Relaxed point defects in TaLiAgAuO4 (P2/c)

Each is one defect in a periodic cell, named by the atoms that it adds and removes. Nearby atoms may have rearranged, and its site needn't be the most stable one. Unless it was free, the lattice is the bulk crystal's, which may come from another functional.

One O vacancy (Ag8Au8Li8O31Ta8, charge +2), loosely relaxed in r2SCAN:
63
Lattice="5.1259 -6.1206 5.1779 5.1259 6.1206 5.1779 -2.8341 0 10.2274" pbc="T T T"
Au 2.206 -2.145 3.865
Ag 2.175 0.866 3.885
O 4.156 -2.22 4.318
O 4.144 4.001 4.277
O 4.318 0.697 4.548
O -0.554 -0.717 5.689
Ta 4.631 -5.184 6.173
O 6.071 -4.01 6.262
Ag 1.51 -0.819 6.4
Au 1.547 2.264 6.37
Ta 4.795 0.924 6.46
Li 4.889 3.849 6.48
Li 4.832 -2.27 6.571
O 3.501 2.28 6.83
O 3.499 -3.853 6.952
O 3.549 -0.636 7.094
O -1.224 0.66 8.283
O 5.258 0.701 8.408
O 5.335 -2.227 8.618
O 5.379 4.078 8.609
Li 3.791 -3.695 8.921
Au 0.769 -2.271 8.965
Ta 4.04 -0.881 9.017
Ag 0.814 0.792 8.983
Ag 7.286 0.875 8.991
Au 7.303 -2.222 9.054
Li 4.097 2.178 9.099
Ta 3.835 5.055 9.085
O 2.711 -2.187 9.433
O 9.375 0.823 9.525
O 2.714 3.654 9.49
O 2.833 0.676 9.685
O -2.018 -0.614 10.807
O 4.577 -0.707 10.938
O 4.717 -3.921 11.12
O 4.688 2.187 11.157
Li 3.35 -2.266 11.55
Ag 0.063 -0.81 11.542
Ta 3.421 -5.217 11.553
Ag 6.65 -0.825 11.64
Ta 3.379 0.855 11.604
Au 6.655 2.237 11.609
Au 0.082 2.179 11.659
Li 3.384 3.713 11.653
O 2.089 -3.919 11.905
O 2.051 2.169 12.024
O 2.14 -0.697 12.232
O 8.818 -0.509 12.36
O 3.913 0.634 13.513
O 3.934 3.796 13.655
O 3.931 -2.264 13.753
Li 2.588 -3.754 13.897
Li 2.639 2.246 14.121
Ta 2.719 5.166 14.054
Au 5.875 -2.361 14.178
Ta 2.645 -0.897 14.161
Ag 5.952 0.802 14.162
O 8.054 0.67 14.748
O 3.18 -0.689 16.085
O 3.268 2.266 16.312
Ag 5.227 -0.821 16.734
Au 5.236 2.283 16.695
O 7.299 -0.687 17.335

One O vacancy (Ag8Au8Li8O31Ta8, charge +1, atomic moments summing to 0.6 μB), loosely relaxed in r2SCAN:
63
Lattice="5.1259 -6.1206 5.1779 5.1259 6.1206 5.1779 -2.8341 0 10.2274" pbc="T T T"
Ag 1.972 0.786 3.77
Au 2.195 -2.241 3.878
O 4.159 -2.241 4.298
O 4.147 3.96 4.281
O 4.237 0.68 4.53
O -0.565 -0.72 5.743
Ta 4.762 -5.185 6.262
Ag 1.514 -0.797 6.366
Ta 4.744 0.922 6.429
Au 1.53 2.277 6.378
Li 4.849 -2.272 6.546
Li 4.893 3.836 6.508
O 3.486 2.287 6.85
O 3.54 -3.888 6.944
O 3.535 -0.643 7.09
O -1.231 0.653 8.294
O 5.268 0.687 8.374
O 5.337 -2.22 8.607
O 5.349 3.924 8.65
Li 3.836 -3.708 8.943
Au 0.779 -2.265 8.969
Ta 4.054 -0.869 9.016
Ag 0.815 0.813 8.982
Ag 7.3 0.85 9.02
Au 7.304 -2.249 9.054
Li 4.117 2.216 9.07
Ta 3.915 5.079 9.088
O 2.726 -2.186 9.427
O 2.712 3.739 9.488
O 9.389 0.769 9.627
O 2.849 0.697 9.677
O -1.972 -0.656 10.803
O 4.585 -0.693 10.932
O 4.683 -3.886 11.165
O 4.716 2.191 11.176
Ta 3.408 -5.21 11.569
Li 3.343 -2.271 11.552
Ag 0.065 -0.79 11.585
Ta 3.395 0.872 11.601
Au 0.117 2.244 11.607
Au 6.684 2.227 11.635
Li 3.401 3.736 11.645
Ag 6.676 -0.848 11.657
O 2.063 -3.917 11.928
O 2.083 2.2 12.015
O 2.14 -0.678 12.209
O 8.859 -0.536 12.371
O 3.894 0.647 13.519
O 3.92 -2.238 13.732
O 3.94 3.821 13.665
Li 2.57 -3.756 13.948
Ta 2.615 -0.89 14.147
Li 2.603 2.251 14.104
Ta 2.691 5.165 14.059
Au 5.868 -2.314 14.169
Ag 5.957 0.804 14.159
O 8.072 0.681 14.766
O 3.155 -0.682 16.06
O 3.284 -3.908 16.337
O 3.244 2.239 16.279
Ag 5.2 -0.81 16.731
Au 5.211 2.266 16.693
O 7.265 -0.671 17.35

One Ag vacancy (Ag7Au8Li8O32Ta8, charge -1), loosely relaxed in r2SCAN:
63
Lattice="5.1259 -6.1206 5.1779 5.1259 6.1206 5.1779 -2.8341 0 10.2274" pbc="T T T"
O 0.171 0.674 3.196
Au 2.218 -2.264 3.863
Ag 2.228 0.84 3.851
O 4.183 -2.219 4.31
O 4.161 3.893 4.325
O 4.267 0.711 4.533
O -0.55 -0.689 5.736
Ta 4.814 -5.223 6.45
Li 4.759 -2.3 6.442
Ag 1.491 -0.809 6.429
Au 1.505 2.244 6.419
Li 4.755 3.817 6.425
Ta 4.834 0.883 6.454
O 3.483 -3.899 6.833
O 3.476 2.187 6.852
O 3.539 -0.674 7.099
O -1.256 0.697 8.318
O 5.286 0.671 8.395
O 5.357 -2.225 8.633
O 5.372 3.899 8.604
Li 4.073 -3.828 9.032
Au 0.774 -2.264 8.991
Au 7.329 -2.254 9.042
Ta 4.045 -0.904 9.01
Ag 0.789 0.846 8.983
Ag 7.338 0.816 9.036
Li 4.063 2.291 9.003
Ta 4.052 5.216 9.002
O 2.745 -2.233 9.425
O 2.76 3.886 9.402
O 2.839 0.682 9.663
O 9.385 0.698 9.701
O -1.97 -0.662 10.838
O 4.567 -0.681 10.936
O 4.66 -3.927 11.168
O 4.661 2.228 11.178
Ag 0.077 -0.801 11.545
Au 0.089 2.315 11.535
Ta 3.319 -5.24 11.578
Li 3.36 -2.303 11.589
Ag 6.619 -0.834 11.606
Ta 3.35 0.897 11.587
Au 6.634 2.266 11.596
Li 3.368 3.842 11.582
O 2.051 -3.877 11.967
O 2.053 2.231 11.978
O 2.132 -0.654 12.226
O 8.682 -0.67 12.253
O 3.882 0.682 13.511
O 3.956 -2.225 13.708
O 3.934 3.914 13.719
Li 2.642 -3.814 14.116
Li 2.648 2.309 14.134
Ta 2.586 5.23 14.062
Au 5.915 -2.258 14.171
Ta 2.678 -0.895 14.18
Ag 5.934 0.816 14.151
O 7.978 0.687 14.81
O 3.136 -0.672 16.057
O 3.251 -3.872 16.27
O 3.251 2.251 16.27
Au 5.211 2.272 16.71
O 7.272 -0.665 17.363

One Ta vacancy (Ag8Au8Li8O32Ta7, charge -5), relaxed in r2SCAN:
63
Lattice="5.1259 -6.1206 5.1779 5.1259 6.1206 5.1779 -2.8341 0 10.2274" pbc="T T T"
O 0.247 0.601 3.441
Ag 2.267 0.841 3.816
Au 2.215 -2.284 3.85
O 4.201 -2.233 4.267
O 4.153 3.848 4.353
O 4.283 0.677 4.531
O -0.563 -0.688 5.788
Ag 1.472 -0.867 6.408
Au 1.479 2.267 6.445
Li 4.779 -2.674 6.464
Ta 4.787 0.924 6.459
Li 4.766 3.901 6.456
O 3.458 2.219 6.823
O 3.336 -3.579 7.109
O 3.508 -0.593 7.09
O -1.257 0.661 8.33
O 5.27 0.669 8.379
O 5.378 3.839 8.553
Li 4.131 -4.008 8.712
O 5.327 -2.213 8.658
Ta 4.138 5.324 8.856
Au 0.628 -2.194 8.963
Ta 3.962 -0.942 8.981
Ag 0.771 0.89 9.014
Au 7.314 -2.275 9.065
Ag 7.291 0.83 9.072
Li 4.097 2.379 9.099
O 2.597 -2.097 9.52
O 9.312 0.623 9.467
O 2.863 3.866 9.579
O 2.839 0.7 9.65
O -1.825 -0.903 10.8
O 4.557 -0.697 10.895
O 4.686 2.163 11.115
O 4.644 -3.895 11.235
Au 0.06 2.305 11.491
Ta 3.361 -5.306 11.573
Li 3.347 -2.353 11.559
Ag 0.098 -0.732 11.578
Ag 6.596 -0.742 11.568
Ta 3.376 0.908 11.576
Li 3.353 3.904 11.568
Au 6.664 2.317 11.655
O 2.07 -3.899 11.887
O 2.043 2.149 12.008
O 2.147 -0.692 12.232
O 8.525 -0.897 12.337
O 3.887 0.689 13.496
O 3.835 3.87 13.541
O 4.091 -2.096 13.649
Ta 2.704 -0.943 14.143
Ag 5.958 0.884 14.111
Li 2.619 2.378 14.05
Au 6.062 -2.205 14.195
Ta 2.566 5.323 14.281
Li 2.598 -4.004 14.453
O 7.978 0.67 14.814
O 3.188 -0.609 16.038
O 3.377 -3.606 16.071
O 3.257 2.233 16.282
Au 5.233 2.271 16.676
Ag 5.216 -0.871 16.751
O 7.263 -0.674 17.338

One Ta vacancy (Ag8Au8Li8O32Ta7, charge -4, atomic moments summing to 0.9 μB), loosely relaxed in r2SCAN:
63
Lattice="5.1259 -6.1206 5.1779 5.1259 6.1206 5.1779 -2.8341 0 10.2274" pbc="T T T"
O 0.255 0.601 3.428
Ag 2.265 0.817 3.843
Au 2.208 -2.294 3.851
O 4.191 -2.227 4.279
O 4.158 3.849 4.359
O 4.287 0.679 4.53
O -0.561 -0.676 5.784
Ag 1.476 -0.82 6.396
Au 1.471 2.278 6.444
Li 4.774 -2.502 6.46
Ta 4.786 0.929 6.458
Li 4.764 3.901 6.456
O 3.448 2.208 6.823
O 3.387 -3.604 7.063
O 3.525 -0.627 7.076
O -1.262 0.678 8.335
O 5.267 0.674 8.386
O 5.341 -2.211 8.644
O 5.376 3.838 8.552
Li 4.18 -3.993 8.742
Au 0.623 -2.218 8.921
Ta 4.136 5.325 8.862
Ta 3.987 -0.927 8.984
Ag 7.3 0.802 9.045
Ag 0.782 0.862 8.989
Au 7.327 -2.281 9.067
Li 4.109 2.386 9.104
O 2.605 -2.112 9.427
O 9.302 0.616 9.479
O 2.868 3.86 9.595
O 2.845 0.701 9.655
O -1.806 -0.886 10.791
O 4.552 -0.712 10.909
O 4.728 2.143 11.149
O 4.64 -3.882 11.228
Li 3.343 -2.358 11.548
Au 0.018 2.291 11.507
Ta 3.354 -5.294 11.57
Ag 0.117 -0.777 11.569
Ag 6.586 -0.787 11.587
Ta 3.38 0.9 11.577
Au 6.703 2.296 11.648
Li 3.351 3.925 11.572
O 2.07 -3.878 11.888
O 2.001 2.124 11.984
O 2.161 -0.704 12.22
O 8.508 -0.88 12.352
O 3.882 0.686 13.498
O 3.822 3.872 13.531
O 4.088 -2.12 13.733
Ta 2.693 -0.936 14.143
Ag 5.947 0.849 14.138
Li 2.611 2.385 14.05
Au 6.068 -2.226 14.24
Ta 2.557 5.334 14.271
Li 2.541 -3.995 14.421
O 7.978 0.686 14.809
O 3.326 -3.609 16.103
O 3.176 -0.637 16.051
O 3.26 2.228 16.284
Au 5.235 2.279 16.678
Ag 5.214 -0.818 16.755
O 7.258 -0.664 17.329

One Au vacancy (Ag8Au7Li8O32Ta8, charge -1), loosely relaxed in r2SCAN:
63
Lattice="5.1259 -6.1206 5.1779 5.1259 6.1206 5.1779 -2.8341 0 10.2274" pbc="T T T"
O 0.179 0.674 3.2
Au 2.203 -2.265 3.867
Ag 2.196 0.793 3.897
O 4.171 -2.204 4.273
O 4.158 3.879 4.329
O 4.238 0.679 4.544
O -0.556 -0.676 5.745
Ta 4.903 -5.14 6.447
Li 4.781 -2.325 6.446
Ag 1.493 -0.854 6.433
Au 1.503 2.285 6.419
Ta 4.747 0.898 6.456
Li 4.761 3.835 6.463
O 3.469 -3.916 6.875
O 3.468 2.244 6.871
O 3.546 -0.659 7.099
O -1.235 0.677 8.315
O 5.29 0.671 8.386
O 5.367 -2.248 8.57
O 5.36 3.91 8.62
Li 4.032 -3.826 8.969
Au 0.8 -2.259 8.992
Au 7.331 -2.296 9.014
Ta 4.102 -0.903 9.049
Ag 0.81 0.809 8.954
Ag 7.353 0.818 9.044
Ta 4.008 5.215 8.973
Li 4.098 2.299 9.061
O 2.765 -2.214 9.419
O 2.75 3.863 9.447
O 2.825 0.686 9.662
O 9.4 0.675 9.711
O -1.958 -0.67 10.867
O 4.597 -0.707 10.923
O 4.667 -3.872 11.143
O 4.672 2.207 11.148
Ag 0.072 -0.856 11.545
Ta 3.399 -5.22 11.581
Li 3.357 -2.287 11.553
Ag 6.622 -0.795 11.606
Ta 3.244 0.989 11.591
Au 6.632 2.227 11.6
Li 3.371 3.796 11.594
O 2.055 -3.916 11.944
O 2.11 2.304 12.068
O 2.111 -0.651 12.202
O 8.65 -0.698 12.276
O 3.863 0.659 13.504
O 3.957 -2.237 13.708
O 3.958 3.939 13.76
Ta 2.673 -0.899 14.124
Ag 5.918 0.813 14.148
Li 2.592 2.304 14.059
Ta 2.593 5.222 14.125
Li 2.708 -3.817 14.208
Au 5.911 -2.297 14.195
O 7.971 0.676 14.829
O 3.159 -0.673 16.039
O 3.217 -3.832 16.203
O 3.24 2.211 16.296
Ag 5.204 -0.857 16.722
Au 5.209 2.243 16.708
O 7.255 -0.661 17.385

One interstitial O atom (Ag8Au8Li8O33Ta8, charge -2), loosely relaxed in r2SCAN:
65
Lattice="5.1259 -6.1206 5.1779 5.1259 6.1206 5.1779 -2.8341 0 10.2274" pbc="T T T"
O 0.097 0.696 3.227
Ag 2.184 0.794 3.817
Au 2.23 -2.3 3.969
O 4.196 -2.247 4.379
O 4.149 3.961 4.368
O 4.217 0.613 4.516
O -0.576 -0.659 5.764
O 6.009 -3.843 6.139
Au 1.471 2.323 6.283
Li 4.604 3.849 6.328
Li 4.702 -2.28 6.429
Ag 1.494 -0.864 6.401
Ta 4.744 0.91 6.405
Ta 4.733 -5.191 6.48
O 3.435 2.255 6.738
O 3.312 -3.97 6.845
O 3.562 -0.671 7.031
O -1.324 0.733 8.313
O 5.398 0.661 8.267
O 5.361 -2.219 8.593
Ag 0.902 0.923 8.602
O 5.388 3.922 8.697
Li 3.993 -3.792 9.002
Au 0.804 -2.223 8.955
Ta 4.078 -0.847 8.998
Ag 7.371 0.832 9.019
Ta 4.008 5.211 9.011
Au 7.313 -2.22 9.074
Li 4.288 2.288 9.212
O 2.765 -2.201 9.345
O 3.089 0.8 9.404
O 2.759 3.867 9.436
O 9.377 0.754 9.716
O 1.116 0.588 10.763
O 4.456 -0.691 10.919
O -2.064 -0.64 10.896
O 4.608 -3.864 11.101
O 4.463 2.159 11.15
Ta 2.917 0.82 11.436
Li 3.333 -2.311 11.496
Ta 3.335 -5.219 11.575
Ag 6.522 -0.81 11.609
Au 6.423 2.164 11.6
Ag -0.047 -1.079 11.714
Au 0.033 2.5 11.727
Li 3.386 3.745 11.654
O 1.989 -3.922 11.874
O 2.055 2.419 12.207
O 2.192 -0.937 12.262
O 8.622 -0.69 12.283
O 3.744 0.645 13.42
O 3.973 -2.336 13.822
O 3.962 3.984 13.761
Ta 2.713 -0.928 14.123
Ag 5.819 0.795 14.095
Li 2.659 2.308 14.061
Ta 2.622 5.266 14.141
Li 2.711 -3.814 14.245
Au 5.929 -2.305 14.217
O 7.899 0.639 14.832
O 3.191 -0.632 16.039
O 3.194 2.262 16.186
Au 5.153 2.236 16.623
Ag 5.203 -0.792 16.74
O 7.237 -0.659 17.397

One interstitial O atom (Ag8Au8Li8O33Ta8, charge -1, atomic moments summing to 0.9 μB), loosely relaxed in r2SCAN:
65
Lattice="5.1259 -6.1206 5.1779 5.1259 6.1206 5.1779 -2.8341 0 10.2274" pbc="T T T"
O 0.101 0.675 3.223
Au 2.218 -2.298 3.919
Ag 2.163 0.74 3.867
O 4.186 -2.237 4.324
O 4.142 3.96 4.36
O 4.212 0.616 4.517
O -0.581 -0.671 5.754
O 6.047 -3.857 6.155
Au 1.464 2.317 6.294
Li 4.626 3.839 6.345
Li 4.697 -2.284 6.406
Ag 1.497 -0.898 6.382
Ta 4.726 0.897 6.414
Ta 4.747 -5.196 6.48
O 3.331 -3.961 6.826
O 3.423 2.243 6.751
O 3.557 -0.679 7.054
O -1.312 0.721 8.301
O 5.361 0.659 8.299
O 5.373 -2.253 8.579
Ag 0.899 0.834 8.592
O 5.37 3.9 8.678
Li 3.999 -3.815 9.005
Au 0.815 -2.226 8.963
Ta 4.108 -0.877 9.017
Ag 7.363 0.841 9.024
Ta 4.001 5.193 9.007
Au 7.319 -2.239 9.058
Li 4.232 2.267 9.183
O 2.776 -2.208 9.367
O 2.746 3.845 9.432
O 2.994 0.732 9.471
O 9.384 0.749 9.715
O 0.99 0.838 10.821
O -2.058 -0.651 10.891
O 4.509 -0.676 10.921
O 4.611 -3.869 11.1
O 4.471 2.161 11.151
Li 3.333 -2.301 11.494
Ta 2.964 0.883 11.467
Ta 3.329 -5.219 11.562
Ag -0.02 -1.076 11.643
Ag 6.542 -0.798 11.617
Au 6.447 2.182 11.588
Li 3.415 3.787 11.66
Au 0.069 2.487 11.806
O 1.993 -3.913 11.879
O 2.183 -0.851 12.2
O 8.616 -0.689 12.275
O 2.082 2.448 12.262
O 3.762 0.656 13.415
O 3.963 -2.31 13.792
O 3.973 3.987 13.764
Ta 2.696 -0.919 14.105
Ag 5.83 0.802 14.094
Li 2.703 2.316 14.116
Ta 2.623 5.267 14.137
Li 2.711 -3.817 14.216
Au 5.919 -2.313 14.194
O 7.898 0.634 14.823
O 3.179 -0.653 16.021
O 3.194 2.235 16.208
Au 5.155 2.233 16.638
Ag 5.197 -0.764 16.715
O 7.222 -0.657 17.393

One interstitial Ag atom (Ag9Au8Li8O32Ta8, charge +1), loosely relaxed in r2SCAN:
65
Lattice="5.1259 -6.1206 5.1779 5.1259 6.1206 5.1779 -2.8341 0 10.2274" pbc="T T T"
O 0.123 0.67 3.209
Au 2.185 -2.284 3.911
Ag 2.183 0.768 3.886
O 4.141 -2.282 4.342
O 4.175 3.921 4.268
O 4.249 0.656 4.512
O -0.59 -0.689 5.76
Au 1.492 2.276 6.317
Ag 1.506 -0.72 6.381
Ta 4.794 0.907 6.431
Li 4.698 3.812 6.389
Ta 4.712 -5.184 6.461
Li 4.765 -2.288 6.468
O 3.449 2.203 6.749
O 3.453 -3.845 6.925
O 3.527 -0.663 7.075
O -1.242 0.688 8.311
O 5.263 0.698 8.366
O 5.368 -2.189 8.583
O 5.358 3.901 8.654
Li 4.084 -3.79 9.023
Au 0.806 -2.252 9.03
Au 7.335 -2.252 9.004
Ta 4.031 -0.895 8.971
Ag 0.81 0.825 8.961
Li 4.062 2.279 8.988
O 2.734 3.841 9.027
Ta 4.051 5.235 8.965
Ag 7.297 0.893 9.091
O 2.764 -2.239 9.432
O 2.841 0.684 9.665
O 9.36 0.711 9.738
O -1.991 -0.66 10.884
O 4.57 -0.712 10.913
O 4.647 -3.868 11.088
Ag 1.913 3.881 11.115
O 4.663 2.179 11.166
Li 3.302 -2.293 11.521
Ag 6.641 -0.8 11.508
Ta 3.35 -5.154 11.579
Ag 0.053 -0.872 11.574
Ta 3.396 0.798 11.592
Au -0.031 2.062 11.605
Au 6.632 2.255 11.636
O 2.045 -3.834 11.938
Li 4.42 3.849 11.949
O 1.925 1.914 12.123
O 2.131 -0.762 12.179
O 8.668 -0.649 12.219
O 3.882 0.604 13.5
O 3.879 -2.266 13.693
O 3.954 3.915 13.749
Au 5.853 -2.305 13.86
Ta 2.57 -0.947 14.107
Li 2.569 2.275 14.09
Li 2.64 -3.822 14.161
Ag 5.905 0.776 14.172
Ta 2.646 5.263 14.178
O 7.927 0.621 14.863
O 3.103 -0.704 16.027
O 3.19 -3.874 16.266
O 3.234 2.258 16.26
Au 5.196 2.337 16.704
Ag 5.014 -0.54 16.885
O 7.112 -0.44 17.503

One interstitial Ta atom (Ag8Au8Li8O32Ta9, charge +5), loosely relaxed in r2SCAN:
65
Lattice="5.1259 -6.1206 5.1779 5.1259 6.1206 5.1779 -2.8341 0 10.2274" pbc="T T T"
O 0.131 0.669 3.174
Au 2.131 -2.394 3.74
Ag 2.222 0.924 3.764
O 4.083 -2.276 4.203
O 4.13 3.9 4.274
O 4.215 0.664 4.522
O -0.63 -0.871 5.783
Ag 1.708 -0.844 5.914
Ta 4.669 -5.163 6.417
Au 1.439 2.164 6.408
Li 4.631 3.735 6.403
Li 4.816 -2.293 6.533
Ta 4.758 0.886 6.457
O 3.364 -3.908 6.841
O 3.388 2.156 6.85
O 3.505 -0.73 7.058
Li -0.062 -0.694 7.587
O -1.308 0.572 8.219
O 5.21 0.652 8.37
O 5.311 -2.226 8.608
O 5.269 3.829 8.55
Ta 3.943 -0.942 8.914
Li 3.984 2.204 8.865
Ta 4.129 5.286 8.868
Li 4.031 -3.799 9.031
Au 0.761 -2.419 9.04
Au 7.279 -2.275 9.015
Ag 7.241 0.785 9.032
Ag 0.763 1.107 9.073
O 2.713 -2.291 9.487
O 2.708 3.899 9.564
O 2.816 0.643 9.675
O 9.331 0.668 9.664
O -2.011 -0.711 10.866
O 4.576 -0.729 10.927
O 4.599 -3.987 11.154
O 4.515 2.335 11.19
Ta 3.189 -5.147 11.502
Ag 0.023 -0.843 11.515
Au -0.006 2.279 11.52
Ta 3.166 3.731 11.482
Li 3.338 -2.345 11.58
Ag 6.61 -0.933 11.565
Ta 3.382 0.605 11.574
Au 6.528 2.283 11.603
O 2.013 2.258 11.919
O 1.949 -3.867 11.999
O 2.055 -0.671 12.158
O 8.632 -0.703 12.236
O 3.902 3.923 13.427
O 3.806 0.662 13.475
O 3.897 -2.196 13.69
Li 2.612 -3.779 14.098
Ag 5.866 0.755 14.139
Au 5.84 -2.192 14.162
Ta 2.53 -0.932 14.16
Li 2.605 2.209 14.211
Ta 2.549 5.274 14.251
O 7.941 0.61 14.801
O 3.062 -0.729 16.04
O 3.171 2.237 16.193
O 3.169 -3.901 16.261
Ag 5.079 -0.797 16.746
Au 5.112 2.247 16.682
O 7.214 -0.815 17.29

One interstitial Ta atom (Ag8Au8Li8O32Ta9, charge +4, atomic moments summing to 0.8 μB), relaxed in r2SCAN:
65
Lattice="5.1259 -6.1206 5.1779 5.1259 6.1206 5.1779 -2.8341 0 10.2274" pbc="T T T"
O 0.125 0.648 3.179
Au 2.125 -2.387 3.745
Ag 2.217 0.902 3.754
O 4.077 -2.28 4.208
O 4.128 3.875 4.278
O 4.208 0.664 4.522
O -0.624 -0.857 5.793
Ag 1.704 -0.842 5.939
Ta 4.695 -5.174 6.425
Au 1.442 2.164 6.409
Li 4.644 3.733 6.403
Li 4.81 -2.302 6.528
Ta 4.749 0.879 6.455
O 3.395 -3.913 6.854
O 3.395 2.162 6.858
O 3.518 -0.729 7.069
Li -0.065 -0.692 7.617
O -1.33 0.577 8.214
O 5.225 0.661 8.367
O 5.324 -2.234 8.599
O 5.26 3.833 8.559
Ta 3.961 -0.943 8.93
Li 3.984 2.205 8.872
Ta 4.087 5.268 8.866
Li 4.071 -3.801 9.036
Au 7.283 -2.287 9.015
Ag 7.242 0.788 9.036
Au 0.79 -2.435 9.057
Ag 0.762 1.127 9.069
O 2.771 -2.299 9.52
O 2.695 3.905 9.577
O 2.822 0.641 9.665
O 9.313 0.666 9.673
O -2.019 -0.711 10.842
O 4.579 -0.705 10.93
O 4.602 -3.982 11.15
O 4.529 2.317 11.201
Ta 3.189 -5.141 11.502
Ag 0.022 -0.842 11.48
Au 0 2.28 11.507
Ta 3.207 3.745 11.505
Li 3.35 -2.333 11.58
Ag 6.603 -0.927 11.569
Ta 3.359 0.628 11.57
Au 6.547 2.293 11.629
O 2.023 2.262 11.909
O 1.951 -3.857 12
O 2.044 -0.668 12.157
O 8.629 -0.719 12.225
O 3.887 3.933 13.439
O 3.793 0.656 13.476
O 3.866 -2.211 13.658
Li 2.593 -3.784 14.092
Au 5.827 -2.183 14.147
Ta 2.527 -0.938 14.149
Ag 5.86 0.762 14.136
Li 2.605 2.203 14.21
Ta 2.519 5.268 14.223
O 7.948 0.616 14.8
O 3.055 -0.736 16.032
O 3.161 -3.892 16.238
O 3.164 2.23 16.192
Ag 5.074 -0.79 16.721
Au 5.11 2.254 16.677
O 7.182 -0.797 17.279

One interstitial Au atom (Ag8Au9Li8O32Ta8, charge +1), loosely relaxed in r2SCAN:
65
Lattice="5.1259 -6.1206 5.1779 5.1259 6.1206 5.1779 -2.8341 0 10.2274" pbc="T T T"
O 0.233 0.675 3.165
Ag 2.275 0.823 3.812
Au 2.309 -2.264 4.155
O 4.282 -2.257 4.331
O 4.219 3.952 4.266
O 4.287 0.663 4.512
O -0.517 -0.615 5.779
Li 3.712 3.894 6.065
Au 1.538 2.294 6.349
Ta 4.809 0.851 6.424
Ta 4.845 -5.095 6.453
Li 4.837 -2.241 6.462
Ag 1.509 -0.76 6.506
O 3.509 2.212 6.817
O 3.536 -3.817 6.914
Ag 6.185 3.858 6.902
O 3.595 -0.653 7.074
O 5.346 0.729 8.342
O -1.183 0.753 8.279
O 5.407 -2.163 8.595
Ag 0.881 0.923 8.926
Li 4.103 -3.748 9.003
Au 0.839 -2.231 8.993
Au 7.364 -2.199 8.992
Ta 4.098 -0.847 9.017
Ag 7.393 0.868 9.031
Li 4.135 2.341 9.048
O 5.427 3.927 8.991
Ta 4.073 5.293 9.03
O 2.805 -2.173 9.421
O 2.795 3.937 9.357
O 2.918 0.757 9.633
O 9.441 0.706 9.736
O -1.702 -0.394 10.731
O 4.606 -0.628 10.924
O 4.714 -3.782 11.073
O 4.73 2.264 11.216
Au 0.262 -0.515 11.417
Li 3.354 -2.25 11.497
Au 0.147 2.419 11.519
Ta 3.483 -5.14 11.557
Ag 6.634 -0.689 11.626
Ta 3.406 0.97 11.562
Li 3.457 3.869 11.599
Au 6.688 2.305 11.665
O 2.139 -3.857 11.967
O 2.118 2.31 11.965
O 2.142 -0.641 12.168
O 8.757 -0.628 12.229
O 3.898 0.664 13.464
O 4.007 -2.202 13.663
O 3.994 3.964 13.738
Ta 2.683 5.298 14.041
Li 2.74 -3.779 14.11
Au 5.967 -2.232 14.093
Ta 2.706 -0.903 14.12
Ag 5.982 0.824 14.093
Li 2.71 2.307 14.113
O 8.044 0.728 14.809
O 3.185 -0.73 16.028
O 3.426 1.952 16.048
O 3.294 -3.773 16.284
Au 5.369 2.085 16.601
Ag 5.268 -0.833 16.663
O 7.325 -0.612 17.351

One interstitial Au atom (Ag8Au9Li8O32Ta8, charge +2, atomic moments summing to 1 μB), loosely relaxed in r2SCAN:
65
Lattice="5.1259 -6.1206 5.1779 5.1259 6.1206 5.1779 -2.8341 0 10.2274" pbc="T T T"
O 0.243 0.665 3.161
Ag 2.273 0.81 3.817
Au 2.297 -2.262 4.174
O 4.268 -2.258 4.333
O 4.278 0.657 4.511
O -0.501 -0.61 5.776
Li 3.725 3.905 6.055
Au 1.542 2.3 6.345
Ta 4.806 0.853 6.422
Ta 4.838 -5.096 6.453
Li 4.841 -2.239 6.464
Ag 1.509 -0.735 6.508
O 3.511 2.223 6.805
O 3.531 -3.815 6.913
Ag 6.212 3.863 6.92
O 3.579 -0.65 7.076
O 5.345 0.724 8.338
O -1.177 0.75 8.274
O 5.408 -2.165 8.591
Ag 0.886 0.933 8.914
Li 4.104 -3.748 9.005
Au 0.836 -2.224 9.014
Au 7.363 -2.208 8.983
Ta 4.103 -0.849 9.016
Ag 7.392 0.867 9.032
Li 4.128 2.334 9.039
O 5.427 3.911 8.998
Ta 4.072 5.291 9.028
O 2.79 3.934 9.346
O 2.796 -2.17 9.423
O 2.916 0.757 9.635
O 9.44 0.7 9.739
O -1.695 -0.394 10.732
O 4.61 -0.622 10.922
O 4.72 -3.782 11.075
O 4.735 2.276 11.239
Au 0.261 -0.494 11.401
Li 3.357 -2.249 11.503
Au 0.149 2.397 11.52
Ta 3.482 -5.137 11.554
Ag 6.634 -0.694 11.63
Ta 3.412 0.97 11.562
Li 3.46 3.875 11.596
Au 6.688 2.328 11.679
O 2.112 2.312 11.948
O 2.134 -3.857 11.956
O 2.13 -0.631 12.166
O 8.753 -0.623 12.23
O 3.901 0.655 13.464
O 4.003 -2.208 13.671
O 4.002 3.961 13.752
Ta 2.682 5.299 14.037
Li 2.729 -3.784 14.103
Au 5.961 -2.237 14.102
Ta 2.701 -0.906 14.122
Ag 5.982 0.82 14.089
Li 2.714 2.306 14.114
O 1.382 3.95 14.474
O 8.04 0.716 14.809
O 3.189 -0.726 16.025
O 3.426 1.96 16.055
O 3.303 -3.776 16.293
Au 5.37 2.068 16.592
Ag 5.269 -0.847 16.667
O 7.327 -0.614 17.347
